Relaxed point defects in ScHf5N4 (C2/m)

Each is one defect in a periodic cell, named by the atoms that it adds and removes. Nearby atoms may have rearranged, and its site needn't be the most stable one. Unless it was free, the lattice is the bulk crystal's, which may come from another functional.

One interstitial F atom (FHf40N32Sc8), relaxed in LDA with the lattice free:
81
Lattice="1.5763 -6.3555 -6.1795 -1.5763 -6.3555 6.1795 -10.3858 0 -12.4093" pbc="T T T"
Hf -5.388 -6.404 -14.377
Hf -7.918 -7.951 -13.38
Hf -7.912 -4.771 -13.402
Sc -10.367 -9.528 -12.441
Sc -10.363 -6.356 -12.429
Sc -10.363 -3.186 -12.429
N -8.234 -9.552 -11.902
N -8.233 -6.359 -11.91
N -8.233 -3.183 -11.91
Hf -6.044 -6.354 -11.448
N -10.73 -11.127 -10.883
N -10.711 -7.949 -10.862
N -10.7 -4.771 -10.862
N -10.711 -1.593 -10.862
N -3.944 -6.361 -10.837
Hf -8.692 -11.127 -10.452
Hf -8.583 -7.954 -10.427
Hf -8.572 -4.771 -10.443
Hf -8.583 -1.588 -10.427
Hf -4.34 -7.947 -9.3
Hf -11.145 -6.361 -9.341
Hf -4.38 -4.771 -9.312
Hf -11.145 -3.182 -9.341
Hf -6.964 -9.494 -8.197
Hf -6.953 -6.355 -8.222
Hf -6.953 -3.187 -8.222
N -4.828 -9.558 -7.813
N -4.824 -6.362 -7.792
N -4.824 -3.18 -7.792
Hf -2.703 -9.531 -7.156
Hf -9.494 -7.947 -7.201
Hf -2.717 -6.358 -7.18
Hf -9.485 -4.771 -7.206
Hf -2.717 -3.184 -7.18
N -7.293 -11.127 -6.76
N -7.293 -7.95 -6.741
N -0.533 -6.36 -6.731
N -7.3 -4.771 -6.719
N -7.293 -1.592 -6.741
Sc -11.943 -6.369 -6.261
Sc -5.158 -11.127 -6.225
Sc -5.15 -7.945 -6.217
Sc -5.157 -4.771 -6.225
Sc -5.15 -1.597 -6.217
N -3.03 -7.946 -5.696
N -9.811 -6.346 -5.722
N -3.029 -4.771 -5.712
Hf -7.62 -9.543 -5.269
Hf -7.609 -6.403 -5.295
Hf -0.85 -4.771 -5.257
Hf -7.609 -3.139 -5.295
Hf -0.847 -7.947 -5.245
N -5.52 -9.536 -4.657
N -5.527 -6.348 -4.658
N -5.527 -3.194 -4.658
Hf -3.388 -9.538 -4.227
Hf -3.363 -6.36 -4.231
Hf -3.363 -3.183 -4.231
F -7.876 -4.771 -3.655
Hf -5.916 -7.951 -3.121
Hf 0.782 -6.362 -3.108
Hf -5.674 -4.771 -3.068
Hf -1.749 -11.127 -2.018
Hf -1.755 -7.951 -2.011
Hf -1.773 -4.771 -2.015
Hf -1.755 -1.591 -2.011
N 0.37 -7.951 -1.585
N -6.404 -6.34 -1.634
N 0.361 -4.771 -1.586
Hf -4.279 -6.366 -0.977
N -2.11 -9.538 -0.551
N -2.107 -6.359 -0.542
N -2.107 -3.184 -0.542
N -4.607 -7.951 0.484
N -4.606 -4.771 0.494
Hf -2.424 -7.951 0.934
Hf -2.422 -4.771 0.944
Hf -4.964 -6.36 1.952
Hf -0.794 -9.535 3.072
N -1.206 -7.947 4.594
N -1.201 -4.771 4.589
